Relaxed structures: amorphous Ge2Sc2O7 on GaN

The learned potential PET-MAD made the insulator by melting and quenching. DFT then relaxed each cell, the stacks only partly.

A periodic stack with two interfaces, and hydrogen caps where the channel is cut (Ga120Ge22H18N120O86Sc22), relaxed in r2SCAN:
388
Lattice="9.5674 5.5237 0 -9.5674 5.5237 0 0 0 46.8498" pbc="T T T"
Ga 0.005 0.008 0.039
Ga -1.584 2.784 0.027
Ga 4.807 2.797 0.034
Ga 3.231 5.542 0.013
Ga 4.767 8.271 0.009
Ga -6.33 5.491 0.054
Ga -1.556 8.342 0.052
Ga 1.583 2.762 0.168
N -3.169 7.35 0.548
N 1.587 4.639 0.589
N 6.378 7.347 0.574
N 1.614 10.091 0.574
N -0.007 1.84 0.705
N -4.75 4.588 0.651
N -1.61 4.607 0.682
N 4.819 4.611 0.66
N 7.972 4.647 0.698
N 0.001 7.348 0.658
N -6.349 7.355 0.677
N 3.187 7.366 0.69
Ga -0.01 1.839 2.625
Ga -4.77 4.6 2.588
Ga -1.598 4.608 2.594
Ga 1.589 4.623 2.574
Ga 4.793 4.608 2.596
Ga 7.967 4.613 2.611
Ga -6.368 7.362 2.618
Ga -3.184 7.354 2.553
Ga 0.004 7.36 2.589
Ga 3.187 7.369 2.605
Ga 6.378 7.358 2.559
Ga 1.596 10.116 2.57
N 0 0 3.237
N -4.784 2.762 3.237
N -1.595 2.762 3.237
N 1.595 2.762 3.237
N 4.784 2.762 3.237
N -6.378 5.524 3.237
N -3.189 5.524 3.237
N 0 5.524 3.237
N 3.189 5.524 3.237
N 6.378 5.524 3.237
N -1.595 8.286 3.237
N 1.595 8.286 3.237
Ga 0 0 5.194
Ga -4.784 2.762 5.194
Ga -1.595 2.762 5.194
Ga 1.595 2.762 5.194
Ga 4.784 2.762 5.194
Ga -6.378 5.524 5.194
Ga -3.189 5.524 5.194
Ga 0 5.524 5.194
Ga 3.189 5.524 5.194
Ga 6.378 5.524 5.194
Ga -1.595 8.286 5.194
Ga 1.595 8.286 5.194
N -3.189 1.841 5.835
N 0 1.841 5.835
N 3.189 1.841 5.835
N -7.973 4.603 5.835
N -4.784 4.603 5.835
N -1.595 4.603 5.835
N 1.595 4.603 5.835
N 4.784 4.603 5.835
N 7.973 4.603 5.835
N -3.189 7.365 5.835
N 0 7.365 5.835
N 3.189 7.365 5.835
Ga -3.189 1.841 7.792
Ga 0 1.841 7.792
Ga 3.189 1.841 7.792
Ga -7.973 4.603 7.792
Ga -4.784 4.603 7.792
Ga -1.595 4.603 7.792
Ga 1.595 4.603 7.792
Ga 4.784 4.603 7.792
Ga 7.973 4.603 7.792
Ga -3.189 7.365 7.792
Ga 0 7.365 7.792
Ga 3.189 7.365 7.792
N 0 0 8.432
N -4.784 2.762 8.432
N -1.595 2.762 8.432
N 1.595 2.762 8.432
N 4.784 2.762 8.432
N -6.378 5.524 8.432
N -3.189 5.524 8.432
N 0 5.524 8.432
N 3.189 5.524 8.432
N 6.378 5.524 8.432
N -1.595 8.286 8.432
N 1.595 8.286 8.432
Ga 0 0 10.389
Ga -4.784 2.762 10.389
Ga -1.595 2.762 10.389
Ga 1.595 2.762 10.389
Ga 4.784 2.762 10.389
Ga -6.378 5.524 10.389
Ga -3.189 5.524 10.389
Ga 0 5.524 10.389
Ga 3.189 5.524 10.389
Ga 6.378 5.524 10.389
Ga -1.595 8.286 10.389
Ga 1.595 8.286 10.389
N -3.189 1.841 11.029
N 0 1.841 11.029
N 3.189 1.841 11.029
N -7.973 4.603 11.029
N -4.784 4.603 11.029
N -1.595 4.603 11.029
N 1.595 4.603 11.029
N 4.784 4.603 11.029
N 7.973 4.603 11.029
N -3.189 7.365 11.029
N 0 7.365 11.029
N 3.189 7.365 11.029
H -3.189 1.841 12.049
H 0 1.841 12.049
H 3.189 1.841 12.049
H -7.973 4.603 12.049
H -1.595 4.603 12.049
H 4.784 4.603 12.049
H -3.189 7.365 12.049
H 0 7.365 12.049
H 3.189 7.365 12.049
H -3.189 1.841 16.009
H 0 1.841 16.009
H 3.189 1.841 16.009
H -7.973 4.603 16.009
H -1.595 4.603 16.009
H 4.784 4.603 16.009
H -3.189 7.365 16.009
H 0 7.365 16.009
H 3.189 7.365 16.009
N -3.189 1.841 17.029
N 0 1.841 17.029
N 3.189 1.841 17.029
N -7.973 4.603 17.029
N -4.784 4.603 17.029
N -1.595 4.603 17.029
N 1.595 4.603 17.029
N 4.784 4.603 17.029
N 7.973 4.603 17.029
N -3.189 7.365 17.029
N 0 7.365 17.029
N 3.189 7.365 17.029
Ga 0 0 17.669
Ga -4.784 2.762 17.669
Ga -1.595 2.762 17.669
Ga 1.595 2.762 17.669
Ga 4.784 2.762 17.669
Ga -6.378 5.524 17.669
Ga -3.189 5.524 17.669
Ga 0 5.524 17.669
Ga 3.189 5.524 17.669
Ga 6.378 5.524 17.669
Ga -1.595 8.286 17.669
Ga 1.595 8.286 17.669
N 0 0 19.626
N -4.784 2.762 19.626
N -1.595 2.762 19.626
N 1.595 2.762 19.626
N 4.784 2.762 19.626
N -6.378 5.524 19.626
N -3.189 5.524 19.626
N 0 5.524 19.626
N 3.189 5.524 19.626
N 6.378 5.524 19.626
N -1.595 8.286 19.626
N 1.595 8.286 19.626
Ga -3.189 1.841 20.266
Ga 0 1.841 20.266
Ga 3.189 1.841 20.266
Ga -7.973 4.603 20.266
Ga -4.784 4.603 20.266
Ga -1.595 4.603 20.266
Ga 1.595 4.603 20.266
Ga 4.784 4.603 20.266
Ga 7.973 4.603 20.266
Ga -3.189 7.365 20.266
Ga 0 7.365 20.266
Ga 3.189 7.365 20.266
N -3.189 1.841 22.223
N 0 1.841 22.223
N 3.189 1.841 22.223
N -7.973 4.603 22.223
N -4.784 4.603 22.223
N -1.595 4.603 22.223
N 1.595 4.603 22.223
N 4.784 4.603 22.223
N 7.973 4.603 22.223
N -3.189 7.365 22.223
N 0 7.365 22.223
N 3.189 7.365 22.223
Ga 0 0 22.863
Ga -4.784 2.762 22.863
Ga -1.595 2.762 22.863
Ga 1.595 2.762 22.863
Ga 4.784 2.762 22.863
Ga -6.378 5.524 22.863
Ga -3.189 5.524 22.863
Ga 0 5.524 22.863
Ga 3.189 5.524 22.863
Ga 6.378 5.524 22.863
Ga -1.595 8.286 22.863
Ga 1.595 8.286 22.863
N 0 0 24.82
N -4.784 2.762 24.82
N -1.595 2.762 24.82
N 1.595 2.762 24.82
N 4.784 2.762 24.82
N -6.378 5.524 24.82
N -3.189 5.524 24.82
N 0 5.524 24.82
N 3.189 5.524 24.82
N 6.378 5.524 24.82
N -1.595 8.286 24.82
N 1.595 8.286 24.82
Ga -3.192 1.85 25.432
Ga 4.781 4.605 25.42
Ga 0.001 1.834 25.484
Ga 3.181 1.848 25.474
Ga -7.973 4.611 25.477
Ga -4.787 4.599 25.453
Ga -1.59 4.605 25.466
Ga 1.581 4.596 25.459
Ga -3.172 7.369 25.469
Ga -0.002 7.362 25.482
Ga 3.187 7.367 25.465
Ga -1.59 10.123 25.476
N 4.768 4.619 27.347
N -3.203 1.861 27.361
N 3.177 1.886 27.444
N -7.975 4.633 27.425
N -4.798 4.578 27.379
N -1.587 4.601 27.419
N 1.543 4.58 27.401
N 7.958 4.612 27.436
N 3.173 7.348 27.431
N -3.144 7.378 27.421
N 0.004 7.355 27.435
N -0.013 1.822 27.454
Ga 6.358 5.552 27.936
Ga -1.619 2.759 28.009
Ga 4.819 2.782 27.953
Ga -3.208 5.51 28.002
Ga 3.138 5.49 27.97
Ga 1.59 8.297 28.037
Ga 4.775 8.27 28.044
Ga 1.562 2.764 28.117
Ga -0.009 5.527 28.088
Ga -6.357 5.55 28.058
Ga -0.014 11.033 28.119
Ga -1.559 8.307 28.167
O 5.141 3.021 29.795
O 3.072 4.984 29.773
O -3.213 5.535 29.804
O -6.041 5.662 29.842
O 5.917 5.78 29.765
O -1.844 2.646 29.868
O 4.771 8.161 29.915
O -1.147 8.444 29.947
O 1.672 8.538 29.866
O 1.191 2.766 29.982
O 0.006 5.36 29.975
O -0.049 10.944 29.995
Ge 4.699 4.626 30.399
Ge -3.295 2.017 30.78
Ge 0.234 9.207 30.772
Ge 1.075 4.283 30.91
Sc -6.307 3.945 31.01
Sc -4.592 6.66 30.983
Sc -1.997 4.796 31.191
Sc -0.319 1.552 31.292
O -3.371 3.439 31.901
O 7.267 6.578 31.935
O 3.757 2.503 32.034
O -0.365 3.742 31.969
O 1.408 9.988 31.952
O 4.633 5.094 32.051
O -2.641 6.524 32.054
O -5.365 5.321 32.301
O -0.07 8.054 32.349
O 1.962 4.648 32.388
O -2.541 9.349 32.478
O 3.349 8.351 32.675
O 0.841 1.602 32.838
Ge -1.782 7.865 32.776
Ge 3.528 3.952 33.061
Sc -6.766 6.586 33.25
Sc -4.579 3.614 33.531
Sc 6.344 5.374 33.493
Sc 1.645 8.731 33.62
Sc 0.478 3.397 33.937
O 5.364 7.035 34.177
O 2.478 3.02 34.333
O -2.989 4.78 34.259
O 4.612 4.413 34.4
O -4.976 7.061 34.435
O -6.964 4.883 34.477
O -2.07 7.465 34.52
Ge -3.455 6.381 34.82
O 0.426 5.156 34.943
O 2.624 7.085 34.928
O -1.225 2.566 35.059
O 7.784 5.143 35.133
O 0.319 8.104 35.285
Ge 4.293 7.158 35.583
Ge 1.071 6.554 35.696
O 0.74 0.81 35.813
Ge -0.974 1.011 35.863
Sc 4.001 3.089 35.881
O -4.629 3.252 35.861
Sc -2.654 3.803 36.096
Ge -7.286 5.482 36.112
Sc -1.406 8.828 36.283
O -3.554 5.766 36.514
O -3.588 8.489 36.53
O -6.37 6.848 36.713
O 4.262 6.122 36.977
O 2.291 9.66 37.138
O 1.378 6.359 37.447
O -1.718 1.192 37.46
O 2.964 3.842 37.607
O -1.488 4.064 37.633
O -1.634 7.139 37.585
Ge -3.389 7.125 37.691
O -0.331 9.33 37.916
Ge 2.939 5.548 38.067
Sc 2.984 1.932 38.74
O -4.488 7.442 38.946
Sc -0.121 7.561 38.872
Sc 1.455 10.061 38.86
O 0.751 1.015 38.954
Ge -0.987 1.13 39.077
Ge -1.757 4.254 39.303
O -6.305 5.434 39.443
O -3.326 5.01 39.532
O 3.062 6.018 39.684
O 1.429 8.389 39.858
O -1.605 2.612 40.003
O -0.566 5.37 40.008
O 7.8 5.553 40.153
Ge -4.928 4.742 40.273
O 3.035 2.688 40.486
O -1.489 7.804 40.458
O -5.066 3.061 40.592
Sc 2.801 7.468 41.119
Sc -2.503 9.528 41.286
Ge -0.841 6.446 41.42
Ge -5.523 7.532 41.678
O -4.928 5.802 41.771
Sc -2.581 1.798 41.854
O 0.672 6.951 42.149
O 5.268 3.141 42.198
O 6.041 5.609 42.166
O 3.462 6.235 42.737
O -0.492 3.75 42.84
O -1.81 6.145 42.844
O -1.25 9.29 42.802
O 2.762 1.899 42.922
O -3.124 3.525 42.89
O 3.138 8.741 42.94
O -1.23 0.919 42.999
Sc 4.809 4.86 43.515
Sc -4.838 4.335 43.616
Sc 0.059 2.192 43.853
Ge -1.753 4.497 43.907
Sc -0.253 7.417 43.957
Ge 8.163 4.92 44.144
Ge 3.174 7.35 44.138
Ge 3.203 1.866 44.585
O -3.225 5.091 44.92
O 6.525 5.231 44.894
O 4.49 2.966 45.02
O -6.034 5.727 45.044
O -0.536 5.676 45.003
O 1.589 7.699 44.993
O 4.431 8.354 45.048
O -0.102 0.221 45.064
O -1.339 3.02 45.087
O 3.637 5.787 45.1
O 1.676 2.497 45.187
O -1.161 8.76 45.168
Ga -3.167 5.474 46.741
Ga -0.065 5.522 46.79
Ga 6.398 5.502 46.778
Ga 1.594 8.212 46.825

A periodic stack with two interfaces, and hydrogen caps where the channel is cut (Ga120Ge22H18N120O86Sc22), relaxed in r2SCAN:
388
Lattice="9.5674 5.5237 0 -9.5674 5.5237 0 0 0 49.1545" pbc="T T T"
Ga 1.593 2.732 0.015
Ga 6.381 5.512 0.015
Ga -6.38 5.5 0.088
Ga -1.628 8.285 0.105
Ga 1.604 8.289 0.08
Ga 4.769 8.262 0.077
N -3.165 1.842 0.627
N -4.766 4.593 0.643
N -1.604 4.631 0.595
N 1.583 4.602 0.565
N 4.777 4.583 0.622
N -3.226 7.329 0.585
N 0.004 1.83 0.652
N -7.987 4.615 0.652
N -6.384 7.349 0.679
N 3.176 7.346 0.674
N -0.02 7.366 0.673
N -1.596 10.122 0.654
Ga -3.179 1.842 2.585
Ga -0.001 1.839 2.586
Ga 3.188 1.843 2.612
Ga -7.981 4.609 2.601
Ga -4.774 4.604 2.597
Ga -1.599 4.608 2.564
Ga 1.596 4.606 2.559
Ga 4.78 4.601 2.575
Ga 7.975 4.61 2.6
Ga -3.201 7.353 2.574
Ga -0.001 7.362 2.616
Ga 3.187 7.357 2.604
N 0 0 3.237
N -4.784 2.762 3.237
N -1.595 2.762 3.237
N 1.595 2.762 3.237
N 4.784 2.762 3.237
N -6.378 5.524 3.237
N -3.189 5.524 3.237
N 0 5.524 3.237
N 3.189 5.524 3.237
N 6.378 5.524 3.237
N -1.595 8.286 3.237
N 1.595 8.286 3.237
Ga 0 0 5.194
Ga -4.784 2.762 5.194
Ga -1.595 2.762 5.194
Ga 1.595 2.762 5.194
Ga 4.784 2.762 5.194
Ga -6.378 5.524 5.194
Ga -3.189 5.524 5.194
Ga 0 5.524 5.194
Ga 3.189 5.524 5.194
Ga 6.378 5.524 5.194
Ga -1.595 8.286 5.194
Ga 1.595 8.286 5.194
N -3.189 1.841 5.835
N 0 1.841 5.835
N 3.189 1.841 5.835
N -7.973 4.603 5.835
N -4.784 4.603 5.835
N -1.595 4.603 5.835
N 1.595 4.603 5.835
N 4.784 4.603 5.835
N 7.973 4.603 5.835
N -3.189 7.365 5.835
N 0 7.365 5.835
N 3.189 7.365 5.835
Ga -3.189 1.841 7.792
Ga 0 1.841 7.792
Ga 3.189 1.841 7.792
Ga -7.973 4.603 7.792
Ga -4.784 4.603 7.792
Ga -1.595 4.603 7.792
Ga 1.595 4.603 7.792
Ga 4.784 4.603 7.792
Ga 7.973 4.603 7.792
Ga -3.189 7.365 7.792
Ga 0 7.365 7.792
Ga 3.189 7.365 7.792
N 0 0 8.432
N -4.784 2.762 8.432
N -1.595 2.762 8.432
N 1.595 2.762 8.432
N 4.784 2.762 8.432
N -6.378 5.524 8.432
N -3.189 5.524 8.432
N 0 5.524 8.432
N 3.189 5.524 8.432
N 6.378 5.524 8.432
N -1.595 8.286 8.432
N 1.595 8.286 8.432
Ga 0 0 10.389
Ga -4.784 2.762 10.389
Ga -1.595 2.762 10.389
Ga 1.595 2.762 10.389
Ga 4.784 2.762 10.389
Ga -6.378 5.524 10.389
Ga -3.189 5.524 10.389
Ga 0 5.524 10.389
Ga 3.189 5.524 10.389
Ga 6.378 5.524 10.389
Ga -1.595 8.286 10.389
Ga 1.595 8.286 10.389
N -3.189 1.841 11.029
N 0 1.841 11.029
N 3.189 1.841 11.029
N -7.973 4.603 11.029
N -4.784 4.603 11.029
N -1.595 4.603 11.029
N 1.595 4.603 11.029
N 4.784 4.603 11.029
N 7.973 4.603 11.029
N -3.189 7.365 11.029
N 0 7.365 11.029
N 3.189 7.365 11.029
H -3.189 1.841 12.049
H 0 1.841 12.049
H 3.189 1.841 12.049
H -7.973 4.603 12.049
H -1.595 4.603 12.049
H 4.784 4.603 12.049
H -3.189 7.365 12.049
H 0 7.365 12.049
H 3.189 7.365 12.049
H -3.189 1.841 16.009
H 0 1.841 16.009
H 3.189 1.841 16.009
H -7.973 4.603 16.009
H -1.595 4.603 16.009
H 4.784 4.603 16.009
H -3.189 7.365 16.009
H 0 7.365 16.009
H 3.189 7.365 16.009
N -3.189 1.841 17.029
N 0 1.841 17.029
N 3.189 1.841 17.029
N -7.973 4.603 17.029
N -4.784 4.603 17.029
N -1.595 4.603 17.029
N 1.595 4.603 17.029
N 4.784 4.603 17.029
N 7.973 4.603 17.029
N -3.189 7.365 17.029
N 0 7.365 17.029
N 3.189 7.365 17.029
Ga 0 0 17.669
Ga -4.784 2.762 17.669
Ga -1.595 2.762 17.669
Ga 1.595 2.762 17.669
Ga 4.784 2.762 17.669
Ga -6.378 5.524 17.669
Ga -3.189 5.524 17.669
Ga 0 5.524 17.669
Ga 3.189 5.524 17.669
Ga 6.378 5.524 17.669
Ga -1.595 8.286 17.669
Ga 1.595 8.286 17.669
N 0 0 19.626
N -4.784 2.762 19.626
N -1.595 2.762 19.626
N 1.595 2.762 19.626
N 4.784 2.762 19.626
N -6.378 5.524 19.626
N -3.189 5.524 19.626
N 0 5.524 19.626
N 3.189 5.524 19.626
N 6.378 5.524 19.626
N -1.595 8.286 19.626
N 1.595 8.286 19.626
Ga -3.189 1.841 20.266
Ga 0 1.841 20.266
Ga 3.189 1.841 20.266
Ga -7.973 4.603 20.266
Ga -4.784 4.603 20.266
Ga -1.595 4.603 20.266
Ga 1.595 4.603 20.266
Ga 4.784 4.603 20.266
Ga 7.973 4.603 20.266
Ga -3.189 7.365 20.266
Ga 0 7.365 20.266
Ga 3.189 7.365 20.266
N -3.189 1.841 22.223
N 0 1.841 22.223
N 3.189 1.841 22.223
N -7.973 4.603 22.223
N -4.784 4.603 22.223
N -1.595 4.603 22.223
N 1.595 4.603 22.223
N 4.784 4.603 22.223
N 7.973 4.603 22.223
N -3.189 7.365 22.223
N 0 7.365 22.223
N 3.189 7.365 22.223
Ga 0 0 22.863
Ga -4.784 2.762 22.863
Ga -1.595 2.762 22.863
Ga 1.595 2.762 22.863
Ga 4.784 2.762 22.863
Ga -6.378 5.524 22.863
Ga -3.189 5.524 22.863
Ga 0 5.524 22.863
Ga 3.189 5.524 22.863
Ga 6.378 5.524 22.863
Ga -1.595 8.286 22.863
Ga 1.595 8.286 22.863
N 0 0 24.82
N -4.784 2.762 24.82
N -1.595 2.762 24.82
N 1.595 2.762 24.82
N 4.784 2.762 24.82
N -6.378 5.524 24.82
N -3.189 5.524 24.82
N 0 5.524 24.82
N 3.189 5.524 24.82
N 6.378 5.524 24.82
N -1.595 8.286 24.82
N 1.595 8.286 24.82
Ga -7.98 4.612 25.438
Ga -3.191 1.841 25.467
Ga -0.002 1.845 25.507
Ga 3.186 1.853 25.462
Ga -4.78 4.601 25.499
Ga -1.577 4.597 25.469
Ga 1.602 4.601 25.462
Ga 4.791 4.597 25.467
Ga 7.968 4.609 25.474
Ga -3.193 7.364 25.48
Ga -0.008 7.37 25.467
Ga 3.194 7.357 25.467
N -3.206 1.854 27.403
N 3.176 1.87 27.402
N -7.987 4.644 27.356
N -1.506 4.588 27.417
N 1.633 4.599 27.387
N 4.82 4.562 27.41
N 7.947 4.633 27.409
N -3.201 7.336 27.436
N 3.195 7.338 27.407
N -0.022 7.406 27.424
N -0.011 1.857 27.5
N -4.769 4.609 27.516
Ga -6.412 5.556 28.002
Ga 1.6 8.325 27.959
Ga -1.635 2.761 28.093
Ga 1.6 2.788 28.102
Ga -3.095 5.492 28.056
Ga 3.237 5.476 28.052
Ga 6.352 5.546 28.067
Ga 9.549 5.518 28.085
Ga 0.083 5.575 28.054
Ga -4.795 8.264 28.075
Ga -1.622 8.321 28.07
Ga 4.77 8.258 28.107
O 1.891 8.578 29.734
O -2.485 5.574 29.824
O 0.709 5.803 29.803
O -6.857 5.867 29.791
O -2.126 2.865 29.922
O 3.504 5.399 29.874
O 6.273 5.724 29.937
O -1.945 8.493 29.861
O -0.14 10.823 29.902
O 1.708 2.995 29.968
O 4.704 7.987 29.952
O -4.929 8.11 29.968
Ge 1.115 4.429 30.827
Sc 2.863 7.144 30.77
Ge 6.162 7.388 30.934
Sc 7.781 4.686 31.032
Ge -6.127 6.979 30.974
Sc -3.072 7.277 31.011
Sc 1.44 10.138 30.967
Ge -2.006 4.405 31.14
O -4.702 6.016 31.444
Sc 4.409 4.416 31.498
O -0.369 4.009 31.651
O -3.279 3.432 32.036
O 2.247 5.119 32.018
O 7.217 6.434 32.086
O -3.336 9.031 32.15
O 3.418 2.753 32.227
O 4.526 6.806 32.156
O 2.122 8.449 32.219
O -0.257 9.576 32.189
O -2.326 5.825 32.326
O -7.183 6.064 32.361
Sc -4.028 5.17 33.111
Ge 0.628 8.41 33.128
O 0.089 6.797 33.356
Ge -6.525 7.034 33.754
Ge 4.305 7.495 33.789
O -5.531 3.778 33.999
Sc 2.392 4.669 34.029
Sc 7.452 6.589 34.094
O -4.776 6.813 34.074
O 4.4 4.502 34.184
Sc -3.542 8.64 34.302
O 2.81 6.817 34.399
O -0.47 1.872 34.457
O 2.147 2.746 34.589
O 0.934 9.403 34.58
O 5.591 7.096 34.858
O -1.722 7.874 34.902
O 7.05 4.807 35.026
Ge -0.526 6.467 35.033
Ge -6.94 4.143 35.134
O -7.08 5.879 35.213
O -1.653 5.146 35.345
O 1.039 5.389 35.345
Sc 0.782 1.739 35.873
Ge 2.051 6.868 36.117
Sc -0.935 9.437 36.11
Sc 5.164 5.276 36.162
O 0.362 7.508 36.297
O 2.829 8.541 36.431
O -4.142 8.572 36.443
O -0.569 0.464 36.813
O -2.004 2.968 36.995
O 3.054 5.736 37.037
Ge -1.707 4.705 37.087
O -3.063 5.79 37.529
O 6.222 6.066 37.529
Ge -4.03 7.243 37.602
O 1.467 2.621 37.663
Ge -1.825 1.356 37.769
O -5.645 6.613 37.859
O -1.574 9.092 37.853
O -0.271 5.028 37.964
Sc 1.645 4.774 38.461
Ge 2.621 1.864 38.741
O -3.613 7.914 39.254
O -1.405 1.503 39.421
O 3.199 3.37 39.505
Ge -1.95 8.721 39.473
O -7.588 6.174 39.784
O 1.803 5.954 39.925
O -0.788 7.791 40.256
O 6.818 4.502 40.415
Sc 4.902 3.685 40.499
Sc 0.978 7.351 40.982
O 1.953 9.097 41.098
Ge -7.914 5.249 41.244
Sc 7.904 6.257 41.165
O 0.049 0.069 41.774
O 4.943 3.265 42.403
O -6.743 6.034 42.428
O -2.037 2.277 42.46
O -1.834 8.445 42.844
O 0.415 6.714 42.871
O 6.43 5.529 42.986
Ge 6.305 3.809 43.314
Ge -0.834 7.37 43.783
Ge -2.596 1.514 43.865
Ge -6.489 5.765 44.09
O -6.184 4.179 44.688
O -1.87 6.371 44.889
O 5.714 7.653 44.918
O -0.325 3.487 44.983
O 8.164 6.292 44.989
O -5.094 6.521 45.136
O -3.224 9.14 45.092
O 2.011 1.221 45.171
O -0.186 8.401 45.16
Sc 0.044 1.916 46.02
Sc -3.366 7.296 46.001
Sc -1.304 4.619 46.068
Sc -4.943 4.283 46.188
Sc 7.919 4.73 46.203
Sc 4.891 6.484 46.42
Ge -6.41 7.087 46.572
Ge 0.007 7.635 46.728
O -3.249 5.397 47.1
O -0.11 5.92 47.226
O 1.776 2.413 47.344
O -1.209 3.005 47.344
O 6.407 5.508 47.315
O 3.406 5.637 47.268
O 9.345 5.583 47.286
O -4.967 7.962 47.28
O -1.625 8.253 47.34
O -6.217 5.488 47.375
O 4.725 8.25 47.392
O 1.402 8.328 47.42
Ga -3.206 5.486 49.032
Ga 3.19 5.527 49.043
Ga -0.006 0.003 49.1
Ga -1.562 2.765 49.113
Ga 4.738 2.751 49.149
Ga -0.004 5.549 49.141
